Relaxed surfaces of InSb2Y3Pt3 (Imm2)

Miller indices refer to the conventional cell with roughly a = 4.7 Å, b = 14.0 Å, c = 6.6 Å. A slab's termination, or an adsorbate's site, needn't be the most stable one. Unless it was free, the lattice is the bulk crystal's, which may come from another functional.

A (010) slab (2 In, 6 Pt, 4 Sb and 6 Y atoms), relaxed in r2SCAN:
18
Lattice="4.6284 0 0 0 6.6527 0 0 0 27.0593" pbc="T T F"
Sb 0 0.105 7.653
Y 0 3.403 7.666
Pt 2.314 1.638 7.812
In 2.314 3.275 10.025
Pt 0 4.938 9.977
Y 2.314 6.636 10.01
Pt 2.314 1.661 12.322
Y 0 3.316 12.361
Sb 0 6.629 12.367
Sb 2.314 3.303 14.692
Pt 0 4.987 14.737
Y 2.314 6.642 14.698
Y 0 3.31 17.049
In 0 6.601 17.034
Pt 2.314 1.612 17.082
Pt 0 4.964 19.247
Y 2.314 0.077 19.393
Sb 2.314 3.431 19.406

A (001) slab (4 In, 12 Pt, 8 Sb and 12 Y atoms), relaxed in r2SCAN with the first 15 atoms held:
36
Lattice="4.6284 0 0 0 14.0936 0 0 0 28.5925" pbc="T T F"
Y 0 0 12.643
Sb 2.314 2.346 12.645
Y 0 4.691 12.647
In 2.314 7.047 12.596
Y 0 9.403 12.647
Sb 2.314 11.747 12.645
Pt 0 2.322 14.303
Pt 0 7.047 14.29
Pt 0 11.772 14.303
In 0 0 15.922
Y 2.314 2.356 15.974
Sb 0 4.7 15.971
Y 2.314 7.047 15.969
Sb 0 9.393 15.971
Y 2.314 11.737 15.974
Pt 0 2.431 7.973
Pt 0 11.663 7.973
In 0 0 9.196
Sb 0 4.778 9.328
Y 2.314 7.047 9.28
Sb 0 9.316 9.328
Y 2.314 2.367 9.403
Y 2.314 11.727 9.403
Pt 2.314 0 10.949
Pt 2.314 4.788 10.965
Pt 2.314 9.305 10.965
Pt 2.314 0 17.571
Pt 2.314 4.742 17.655
Pt 2.314 9.352 17.655
In 2.314 7.047 19.179
Y 0 0 19.253
Sb 2.314 2.277 19.307
Y 0 4.493 19.28
Y 0 9.6 19.28
Sb 2.314 11.816 19.307
Pt 0 7.047 20.61

A (011) slab (3 In, 9 Pt, 6 Sb and 9 Y atoms), relaxed in r2SCAN with the first 13 atoms held:
27
Lattice="4.6284 0 0 2.3142 7.7924 0 0 0 32.8292" pbc="T T F"
Y 4.628 5.666 12.667
Pt 2.314 0.706 13.147
Sb 2.314 3.545 13.666
Y 4.628 1.423 14.665
Pt 4.628 4.231 15.176
Sb 4.628 7.094 15.669
Y 2.314 4.975 16.672
Pt 4.628 0.032 17.158
In 4.628 2.822 17.631
Y 2.314 0.714 18.683
Pt 2.314 3.546 19.163
Sb 2.314 6.385 19.682
Y 4.628 4.262 20.681
Sb 2.314 0.503 8.1
Y 2.314 6.204 8.637
Pt 4.628 1.335 9.156
Sb 4.628 4.162 9.634
Y 2.314 2.196 10.722
Pt 2.314 5.029 11.129
In 2.314 7.754 11.605
Pt 4.628 7.057 21.211
Sb 2.314 2.079 21.675
Y 0 0 22.702
Pt 4.628 2.885 23.107
In 4.628 5.673 23.716
Y 2.314 3.543 24.568
Pt 2.314 6.186 25.009

A (130) slab (8 In, 24 Pt, 16 Sb and 24 Y atoms), relaxed in r2SCAN with the first 30 atoms held:
72
Lattice="10.4366 0 0 4.2407 12.6115 0 0 0 28.4883" pbc="T T F"
In 0.013 0.039 12.596
Y 7.303 1.043 12.59
Sb 4.181 2.094 12.594
Y 1.058 3.147 12.596
Sb 8.37 4.195 12.597
Y 5.247 5.243 12.601
In 2.133 6.344 12.596
Y 9.423 7.348 12.59
Sb 6.301 8.4 12.594
Y 3.179 9.453 12.596
Sb 10.491 10.501 12.597
Y 7.368 11.549 12.601
Pt 2.097 1.046 14.225
Pt 10.491 5.256 14.244
Pt 4.217 7.352 14.225
Pt 12.611 11.562 14.244
Pt 6.319 3.136 14.263
Pt 8.44 9.442 14.263
In 7.371 1.074 15.893
Y 4.224 2.078 15.888
Sb 1.102 3.13 15.891
Y 8.416 4.182 15.893
Sb 5.291 5.23 15.894
Y 2.168 6.278 15.898
In 9.491 7.38 15.893
Y 6.344 8.384 15.888
Sb 3.223 9.435 15.891
Y 10.536 10.488 15.893
Sb 7.412 11.536 15.894
Y 4.289 12.584 15.898
Pt 1.987 1.091 8.015
Pt 4.101 7.409 8.036
Pt 8.442 9.453 8.027
Sb 7.256 1.188 9.268
Sb 11.445 3.196 9.303
Y 8.454 4.226 9.313
Y 12.413 6.267 9.309
Sb 9.438 7.348 9.313
Sb 13.543 9.536 9.303
Y 10.573 10.652 9.319
In 7.323 11.589 9.295
Y 14.485 12.587 9.327
Y 4.184 2.069 9.353
In 5.15 5.349 9.354
Y 6.268 8.436 9.373
Pt 3.149 4.218 10.92
Pt 7.317 6.235 10.875
Pt 5.233 10.572 10.942
Pt 9.385 12.596 10.948
Pt 9.405 2.141 10.987
Pt 11.493 8.413 10.962
Pt 9.48 2.105 17.491
Pt 7.432 6.32 17.539
Pt 11.591 8.388 17.533
Pt 5.362 10.434 17.541
Pt 3.187 4.122 17.614
Pt 9.536 12.599 17.571
In 4.402 2.099 19.121
Y 5.349 5.235 19.132
Y 7.389 11.526 19.124
Sb 0.172 0.054 19.219
Y 7.513 0.884 19.164
Y 11.495 3.207 19.167
Sb 8.535 4.21 19.184
Sb 2.156 6.291 19.181
Y 9.552 7.242 19.172
In 6.384 8.398 19.198
Y 3.241 9.601 19.172
Sb 10.601 10.497 19.187
Pt 6.48 3.087 20.44
Pt 4.216 7.363 20.471
Pt 8.531 9.44 20.49

A (031) slab (3 In, 9 Pt, 6 Sb and 9 Y atoms), relaxed in r2SCAN with the first 9 atoms held:
27
Lattice="4.6284 0 0 2.3142 12.2163 0 0 0 24.9294" pbc="T T F"
Sb 2.314 1.371 11.514
In 4.628 5.401 11.488
Sb 2.314 9.512 11.518
Pt 4.628 2.739 12.45
Pt 2.314 6.785 12.465
Pt 4.628 10.852 12.494
Y 4.628 0.02 13.43
Y 2.314 4.084 13.442
Y 4.628 8.156 13.433
Sb 4.629 8.182 7.829
In 2.314 12.184 7.849
Sb 2.314 4.095 7.895
Pt 4.628 5.463 8.572
Pt 2.314 9.45 8.64
Pt 2.315 1.372 8.673
Y 4.628 2.752 9.6
Y 2.314 6.804 9.596
Y 4.629 10.832 9.637
Sb 4.628 2.715 15.315
Sb 2.314 6.763 15.348
In 4.628 10.865 15.385
Pt 4.628 8.164 16.239
Pt 4.628 0.026 16.25
Pt 2.313 4.036 16.342
Y 2.313 1.394 17.195
Y 4.628 5.397 17.156
Y 2.314 9.521 17.162

A (101) slab (3 In, 9 Pt, 6 Sb and 9 Y atoms), relaxed in r2SCAN with the first 9 atoms held:
27
Lattice="8.1044 0 0 -4.0522 7.0468 0 0 0 24.7999" pbc="T T F"
Y 0.092 0 11.449
Y 4.148 2.356 11.452
Y 0.096 4.691 11.452
Pt 5.497 0 12.39
Pt 1.455 2.322 12.397
Pt -2.597 4.725 12.397
In 2.784 0 13.322
Sb -1.227 2.346 13.351
Sb 2.825 4.7 13.351
Y 2.764 0 7.769
Y -1.267 2.348 7.756
Y 2.785 4.699 7.756
Pt 0.028 0 8.615
Pt 4.152 2.316 8.631
Pt 0.1 4.73 8.631
In 5.469 0 9.492
Sb 1.431 2.352 9.541
Sb -2.622 4.695 9.541
Y 5.463 0 15.212
Y 1.487 2.367 15.235
Y -2.566 4.679 15.235
Pt -1.247 2.349 16.146
Pt 2.805 4.698 16.146
Pt 2.841 0 16.268
In 0.099 0 16.881
Sb 4.164 2.349 16.993
Sb 0.112 4.698 16.993

A (132) slab (5 In, 15 Pt, 10 Sb and 15 Y atoms), relaxed in r2SCAN with the first 9 atoms held:
45
Lattice="8.1288 0 0 0.0869 11.3991 0 0 0 24.7111" pbc="T T F"
In 5.51 7.561 12.333
Pt 2.756 0.886 12.378
Y 5.447 1.834 12.366
Sb 2.754 3.733 12.369
Pt 5.476 4.693 12.355
Y 0.062 5.631 12.373
Pt 8.185 8.486 12.351
Y 2.788 9.431 12.366
Sb 0.097 11.332 12.367
Sb 5.554 7.632 7.547
Sb 2.65 3.803 7.569
Y 0.048 5.649 7.72
Y 2.874 9.393 7.697
Y 5.26 2.013 7.824
Pt 5.476 4.777 7.825
In 0.217 11.269 7.779
Pt 2.65 0.904 7.891
Pt 0.068 8.518 7.896
Pt 6.77 0.931 9.897
In 6.842 3.786 10.025
Pt 1.345 4.781 10.022
Y 4.127 5.651 10.004
Sb 1.453 7.571 10.029
Pt 4.101 8.518 10.045
Sb 4.132 11.347 10.036
Y 1.355 1.934 10.061
Y 6.788 9.436 10.062
Pt 6.751 0.887 14.672
Y 1.367 1.754 14.705
Sb 6.837 3.689 14.683
Y 4.15 5.654 14.691
Sb 1.452 7.499 14.686
Pt 4.092 8.494 14.683
Y 6.827 9.415 14.695
In 4.199 11.334 14.67
Pt 1.435 4.652 14.838
Pt 0.106 8.473 16.818
Pt 2.71 0.838 16.918
In 2.957 3.58 16.941
Pt 5.466 4.621 16.854
Y 8.061 5.693 16.929
Y 5.576 1.675 17.035
Y 2.827 9.387 16.988
Sb 5.454 7.5 17.174
Sb 0.165 11.277 17.186

A (121) slab (4 In, 12 Pt, 8 Sb and 12 Y atoms), relaxed in r2SCAN with the first 14 atoms held:
36
Lattice="8.1044 0 0 -1.4089 8.0058 0 0 0 28.385" pbc="T T F"
Pt 2.689 4.609 11.843
Y 1.327 7.103 12.11
Sb 0.007 4.135 12.67
Pt 6.731 6.656 12.938
Y 6.791 1.17 13.231
In 4.019 6.214 13.759
Pt 4.098 0.69 14.046
Y 2.739 3.224 14.339
Sb 1.416 0.26 14.897
Pt 0.046 2.806 15.187
Y 6.788 5.299 15.454
Sb 5.468 2.332 16.014
Pt 4.088 4.853 16.283
Y 2.739 7.372 16.575
Y -0.018 6.538 8.044
Sb 6.662 3.827 8.192
Pt 5.378 6.492 8.648
Y 5.388 0.996 8.831
Sb 2.704 5.978 9.287
Pt 2.665 0.501 9.691
Y 1.288 3.09 9.778
In -0.006 0.123 10.415
Pt 6.759 2.519 10.754
Y 5.386 5.072 10.971
Sb 4.051 2.11 11.547
In 1.381 4.415 17.071
Pt 0.037 6.849 17.383
Y 0.167 1.394 17.625
Sb 5.415 6.554 18.226
Pt 5.544 1.033 18.487
Y 4.089 3.483 18.765
Sb 2.877 0.543 19.421
Pt 1.412 2.932 19.512
Y 0.213 5.656 19.835
In 6.881 2.681 20.267
Pt 5.718 5.067 20.411

A (100) slab (5 In, 15 Pt, 10 Sb and 15 Y atoms), relaxed in r2SCAN:
45
Lattice="6.6527 0 0 0 14.0936 0 0 0 24.5569" pbc="T T F"
Sb 6.634 4.622 7.51
Sb 6.634 9.472 7.51
Y 3.362 0 7.714
Y 3.308 4.744 7.668
Pt 4.971 7.047 7.733
Y 3.308 9.349 7.668
In 6.499 0 7.792
Pt 5.017 2.376 7.877
Pt 5.017 11.718 7.877
Pt 1.657 0 9.9
Pt 1.734 4.729 9.941
Y 0.034 7.047 9.872
Pt 1.734 9.365 9.941
Sb 3.297 2.344 9.975
Y 0.026 2.409 10.031
In 3.333 7.047 9.971
Y 0.026 11.685 10.031
Sb 3.297 11.749 9.975
Y 3.309 0 12.278
In 6.602 0 12.278
Pt 4.958 2.342 12.278
Y 3.351 4.739 12.278
Sb 0.007 4.752 12.278
Pt 5.038 7.047 12.278
Sb 0.007 9.341 12.278
Y 3.351 9.355 12.278
Pt 4.958 11.752 12.278
Y 0.026 2.409 14.526
Y 0.026 11.685 14.526
Sb 3.297 2.344 14.582
Pt 1.734 4.729 14.616
In 3.333 7.047 14.586
Pt 1.734 9.365 14.616
Sb 3.297 11.749 14.582
Pt 1.657 0 14.657
Y 0.034 7.047 14.685
Pt 5.017 2.376 16.68
Pt 5.017 11.718 16.68
Y 3.362 0 16.843
In 6.499 0 16.765
Pt 4.971 7.047 16.824
Y 3.308 4.744 16.889
Y 3.308 9.349 16.889
Sb 6.634 4.622 17.047
Sb 6.634 9.472 17.047

A (112) slab (4 In, 12 Pt, 8 Sb and 12 Y atoms), relaxed in r2SCAN with the first 15 atoms held:
36
Lattice="8.1288 0 0 -2.7711 10.062 0 0 0 25.8987" pbc="T T F"
Pt 5.391 2.415 11.19
Sb 6.707 4.939 11.19
Y 1.247 9.974 11.189
Pt 1.287 0.272 12.064
Sb 2.646 2.773 12.073
Y 5.332 7.799 12.076
In 6.741 0.626 12.918
Pt 2.618 8.158 12.943
Y 1.272 5.636 12.956
Y 5.336 3.469 13.842
Pt -1.42 5.972 13.843
Sb -0.104 8.496 13.843
Y 1.292 1.293 14.729
Pt 2.605 3.828 14.717
Sb 3.964 6.33 14.726
Y 4.019 8.916 8.085
Sb 5.328 1.471 8.5
Y -0.11 6.439 8.719
Pt 1.287 8.867 8.697
Y 4.004 4.176 9.433
Sb -1.404 9.326 9.385
Pt 5.307 6.762 9.504
Y -0.079 2.024 10.23
In 2.639 7.019 10.214
Pt 1.3 4.607 10.348
In -0.074 4.123 15.516
Y 2.582 9.324 15.509
Pt 6.723 1.694 15.687
Pt -0.154 9.475 16.447
Sb 4 1.989 16.512
Y -1.51 7.002 16.482
Pt 3.884 7.509 17.142
Y 2.72 4.758 17.294
Sb 5.292 9.855 17.254
Pt 0.102 5.259 18.014
In 1.303 7.673 17.961

A (051) slab (4 In, 12 Pt, 8 Sb and 12 Y atoms), relaxed in r2SCAN with the first 16 atoms held:
36
Lattice="4.6284 0 0 2.3142 18.063 0 0 0 26.1192" pbc="T T F"
Pt 2.314 11.315 10.915
In 2.314 5.774 11.089
Y 4.628 12.866 11.535
Pt 4.628 7.334 11.75
Sb 4.628 1.842 11.971
Y 2.314 8.88 12.405
Pt 2.314 3.378 12.595
Sb 4.628 15.924 12.841
Y 4.628 4.902 13.278
Pt 2.314 17.44 13.51
In 2.314 11.9 13.684
Y 2.314 0.929 14.13
Pt 4.628 13.46 14.345
Sb 4.628 7.967 14.566
Y 2.314 15.006 15
Pt 2.314 9.503 15.19
Sb 4.628 3.863 7.859
Pt 2.314 5.145 8.452
In 4.628 17.728 8.644
Y 4.628 6.882 9.006
Pt 4.628 1.194 9.201
Sb 2.314 13.837 9.536
Y 2.314 2.744 9.811
Pt 4.628 15.244 10.021
Sb 4.628 9.853 10.317
Y 2.314 16.82 10.718
Sb 2.314 3.973 15.403
Y 4.628 11.102 15.893
Pt 4.628 5.472 16.099
In 4.628 0.022 16.31
Y 2.314 6.991 16.604
Pt 2.314 1.541 16.883
Sb 4.628 14.035 17.191
Y 4.628 3.065 17.516
Pt 2.314 15.637 17.626
Y 4.628 17.085 18.289

A (021) slab (5 In, 15 Pt, 10 Sb and 15 Y atoms), relaxed in r2SCAN with the first 16 atoms held:
45
Lattice="4.6284 0 0 0 19.382 0 0 0 28.2047" pbc="T T F"
Pt 2.314 4.58 12.06
Y 2.314 1.721 12.482
Sb 0 11.403 12.487
Pt 0 8.543 12.875
Y 0 5.702 13.298
Sb 2.314 15.398 13.29
Pt 2.314 12.523 13.71
Y 2.314 9.695 14.096
In 0 19.354 14.062
Pt 0 16.554 14.479
Sb 2.314 3.996 14.906
Y 0 13.695 14.901
Pt 2.314 1.135 15.294
Sb 0 7.991 15.709
Y 2.314 17.676 15.717
Pt 0 5.115 16.128
Sb 0 6.799 8.117
Sb 2.314 10.816 8.585
Pt 2.314 7.941 8.908
Y 2.314 4.988 9.31
In 0 14.744 9.37
Pt 0 11.921 9.605
Y 0 9.181 10.114
Sb 2.314 18.769 10.297
Pt 2.314 15.923 10.471
Sb 0 3.347 10.882
Y 2.314 13.054 10.893
Pt 0 0.518 11.231
In 2.314 7.339 11.65
Y 0 17.07 11.683
Y 0 2.287 16.498
In 2.314 11.992 16.552
Pt 2.314 9.208 16.831
Y 2.314 6.307 17.306
Sb 0 15.962 17.284
Pt 0 13.155 17.679
Y 0 10.313 18.047
Sb 2.314 0.519 18.092
Pt 2.314 17.048 18.555
In 0 4.569 18.925
Y 2.314 14.297 18.884
Pt 0 1.684 19.25
Y 0 18.203 19.633
Pt 2.314 5.466 19.989
Y 2.314 2.814 20.386
